Relaxed structures from a DFT study of Mg on Hf's site next to Sn on Hf's site in HfO2 (P21/c)

They can include metastable forms, forms that only their symmetry keeps from distorting, and reference structures, such as a clean host or a free molecule. Many lattices were held, and may come from another functional. Learned potentials proposed many of the starting structures, and made any amorphous part.

A supercell with the defect (46 Hf, 1 Mg, 96 O and 1 Sn atoms), relaxed in r2SCAN:
144
Lattice="-4.2489 10.3633 -5.2169 4.2489 10.3633 5.2169 11.0918 -5.1816 -5.2374" pbc="T T T"
Mg 7.678 5.181 -8.954
O 6.169 6.524 -7.888
O 6.617 3.821 -7.715
O 6.662 9.069 -7.749
O 8.767 6.411 -7.365
O 8.49 0.914 -7.056
O 8.484 11.272 -7.057
O 3.364 6.07 -7.042
Hf 5.1 4.981 -6.773
Hf 5.072 10.155 -6.766
Hf 7.253 7.602 -6.356
Hf 7.282 2.391 -6.33
Hf 2.184 7.561 -6.316
O 9.032 -1.708 -6.023
O 3.89 3.491 -6.001
O 8.954 3.587 -6.001
O -1.21 8.645 -6.022
O 3.903 8.655 -6.018
O 8.973 8.72 -6.009
O 10.836 1.267 -5.355
O 10.861 6.42 -5.368
O 5.732 1.26 -5.344
O 0.635 6.434 -5.347
O 5.733 6.453 -5.32
O 0.589 11.629 -5.304
O 5.725 11.618 -5.349
O 10.84 11.607 -5.343
O 6.208 3.93 -5.102
O 1.109 9.112 -5.109
O 6.235 9.091 -5.139
O 8.134 6.743 -4.629
O 8.061 1.708 -4.449
O 2.945 6.884 -4.411
O 2.941 12.076 -4.435
O 8.06 12.055 -4.45
Hf 9.767 7.969 -4.18
Hf 9.826 -2.421 -4.13
Hf 4.646 2.803 -4.136
Hf 9.755 2.825 -4.15
Hf -0.486 7.999 -4.132
Hf 4.657 7.973 -4.138
Hf 4.655 13.176 -4.14
Hf 9.772 13.188 -4.148
Hf -0.426 13.178 -4.015
Hf 6.883 0.214 -3.712
Hf 11.987 0.236 -3.719
Hf 1.753 5.401 -3.71
Hf 6.867 5.392 -3.714
Hf 11.988 5.39 -3.713
Hf 1.79 10.569 -3.71
Hf 6.883 10.579 -3.717
Hf 11.972 10.577 -3.721
Hf 6.874 15.77 -3.71
O -2.253 12.053 -3.547
O 8.591 -0.898 -3.426
O 8.551 4.27 -3.379
O -1.624 9.437 -3.362
O 8.554 9.411 -3.399
O 3.495 9.484 -3.424
O 3.459 14.662 -3.415
O 8.558 14.653 -3.41
O 3.428 4.246 -3.346
O 5.298 1.331 -2.72
O 10.408 1.351 -2.744
O 0.2 6.514 -2.729
O 5.279 6.48 -2.712
O 10.42 6.511 -2.749
O 0.277 11.687 -2.708
O 5.316 11.689 -2.744
O 10.406 11.675 -2.745
O 5.297 16.885 -2.739
O 5.784 -1.326 -2.499
O 0.65 3.848 -2.524
O 5.772 3.849 -2.484
O 10.893 3.863 -2.518
O 0.724 9.028 -2.486
O 5.801 9.007 -2.518
O 10.908 9.024 -2.513
O 0.672 14.207 -2.483
O 5.782 14.211 -2.509
O 7.657 6.127 -1.881
O 2.459 0.877 -1.753
O 7.618 0.89 -1.826
O 2.487 6.006 -1.78
O 12.752 6.071 -1.836
O 2.546 11.234 -1.81
O 7.635 11.248 -1.839
O 2.504 16.427 -1.82
Hf -0.833 10.098 -1.579
Hf 4.206 -0.204 -1.508
Hf 4.19 4.926 -1.493
Hf -0.921 4.981 -1.519
Hf 9.334 4.973 -1.536
Hf 4.242 10.142 -1.535
Hf 9.339 10.135 -1.539
Hf 4.221 15.339 -1.535
Hf -0.909 15.351 -1.507
Sn 1.258 2.429 -1.186
Hf 6.426 2.375 -1.088
Hf 11.545 2.384 -1.103
Hf 1.339 7.544 -1.083
Hf 6.434 7.552 -1.095
Hf 11.573 7.555 -1.104
Hf 1.342 12.716 -1.082
Hf 6.45 12.742 -1.102
Hf 1.308 17.939 -1.078
O 8.122 3.5 -0.795
O 13.225 3.505 -0.812
O 3.06 8.631 -0.818
O 8.134 8.674 -0.781
O 3.037 13.837 -0.815
O 2.977 3.351 -0.659
O -0.114 1.315 -0.146
O 4.87 6.428 -0.116
O 9.997 6.453 -0.126
O 4.881 11.621 -0.14
O 0.275 3.936 0.1
O 5.319 3.918 0.127
O 10.455 3.929 0.098
O 0.25 9.087 0.103
O 5.364 9.106 0.104
O 10.475 9.107 0.103
O 0.236 14.266 0.116
O 5.356 14.29 0.104
O 0.196 19.431 0.069
O 2.073 6.912 0.799
O 7.197 6.886 0.78
O 12.351 6.865 0.771
O 2.076 12.068 0.79
O 7.19 12.066 0.792
O 2.073 17.239 0.783
Hf 3.791 7.995 1.086
Hf 8.9 8.007 1.083
Hf 3.774 13.174 1.053
Hf 6.009 5.414 1.526
Hf 5.997 10.577 1.508
O 2.636 4.36 1.81
O 2.612 9.483 1.814
O 7.711 9.499 1.827
O 2.603 14.671 1.807
O 4.417 11.694 2.435
O 4.44 6.53 2.499
O 4.929 9.04 2.704
Hf 3.381 10.147 3.714
